Relaxed surfaces of RhSm2Ca5 (R-3m)

Miller indices refer to the conventional cell with roughly a = 3.9 Å, c = 66.4 Å. A slab's termination, or an adsorbate's site, needn't be the most stable one. Unless it was free, the lattice is the bulk crystal's, which may come from another functional.

A (0001) slab (5 Ca, 1 Rh and 2 Sm atoms), relaxed in PBEsol with the first 3 atoms held:
8
Lattice="3.9037 0 0 -1.9519 3.3807 0 0 0 34.4094" pbc="T T F"
Ca 0 0 14.104
Ca 1.952 1.127 17.248
Ca 0 2.254 20.392
Sm 0 0 7.778
Rh 1.952 1.127 9.269
Sm 0 2.254 10.868
Ca 0 0 23.535
Ca 1.952 1.127 26.591

A (01-18) slab (20 Ca, 4 Rh and 8 Sm atoms), relaxed in PBEsol:
32
Lattice="3.9037 0 0 0 23.9377 0 0 0 25.7576" pbc="T T F"
Sm 0 21.962 7.737
Ca 1.952 1.367 8.027
Rh 1.952 20.178 7.995
Ca 0 4.729 8.203
Ca 1.952 8.101 8.344
Ca 0 11.469 8.483
Ca 1.952 14.839 8.581
Sm 0 18.331 8.693
Sm 1.952 20.774 10.692
Ca 0 0.163 11.031
Ca 1.952 3.508 11.194
Ca 0 6.871 11.342
Rh 0 18.92 11.335
Ca 1.952 10.234 11.487
Ca 0 13.592 11.618
Sm 1.952 17.012 11.716
Sm 0 19.404 14.042
Ca 1.952 22.824 14.14
Ca 0 2.245 14.27
Ca 1.952 5.608 14.415
Rh 1.952 17.496 14.422
Ca 0 8.97 14.563
Ca 1.952 12.315 14.727
Sm 0 15.642 15.065
Sm 1.952 18.086 17.065
Ca 0 21.577 17.177
Ca 1.952 1.01 17.275
Ca 0 4.378 17.413
Ca 1.952 7.75 17.554
Ca 0 11.112 17.731
Rh 0 16.239 17.763
Sm 1.952 14.455 18.02

A (0 1 -1 11) slab (20 Ca, 4 Rh and 8 Sm atoms), relaxed in PBEsol with the first 10 atoms held:
32
Lattice="3.9037 0 0 1.9519 25.4047 0 0 0 27.1047" pbc="T T F"
Ca 3.904 0.336 11.822
Ca 1.952 3.63 12.372
Ca 3.904 6.924 12.922
Ca 1.952 10.218 13.473
Sm 3.904 17.431 13.632
Rh 1.952 15.507 13.848
Sm 3.904 13.583 14.063
Ca 1.952 20.796 14.222
Ca 3.904 24.091 14.773
Ca 3.904 1.98 15.323
Rh 1.952 18.884 7.762
Sm 3.904 20.702 7.751
Sm 3.904 17.009 8.173
Ca 1.952 23.978 8.439
Ca 1.952 1.898 8.99
Ca 3.904 5.219 9.546
Ca 1.952 8.554 10.098
Ca 3.904 11.909 10.533
Sm 1.952 19.081 10.518
Rh 3.904 17.144 10.877
Sm 1.952 15.247 11.126
Ca 3.904 22.398 11.276
Ca 1.952 5.354 15.83
Ca 3.904 8.666 16.24
Sm 1.952 15.637 16.548
Rh 3.903 13.696 16.82
Sm 1.951 11.892 16.979
Ca 3.904 19.137 17.043
Ca 1.952 22.51 17.606
Ca 1.952 0.477 18.174
Ca 3.904 3.896 18.69
Ca 1.952 7.31 19.074
